Relaxed surfaces of Pt3Al2Si4 (P-3m1)

Miller indices refer to the conventional cell with roughly a = 4.1 Å, c = 10.0 Å. A slab's termination, or an adsorbate's site, needn't be the most stable one. Unless it was free, the lattice is the bulk crystal's, which may come from another functional.

A (0001) slab (4 Al, 6 Pt and 8 Si atoms), relaxed in r2SCAN:
18
Lattice="4.053 0 0 -2.0265 3.51 0 0 0 33.0099" pbc="T T F"
Si 0 2.34 7.314
Pt 2.027 1.17 8.005
Si 0 0 8.928
Al 2.027 1.17 10.509
Pt 0 0 11.405
Al 0 2.34 12.297
Si 0 0 13.874
Pt 0 2.34 14.854
Si 2.027 1.17 15.668
Si 0 2.34 17.342
Pt 2.027 1.17 18.155
Si 0 0 19.136
Al 2.027 1.17 20.713
Pt 0 0 21.605
Al 0 2.34 22.501
Si 0 0 24.082
Pt 0 2.34 25.005
Si 2.027 1.17 25.695
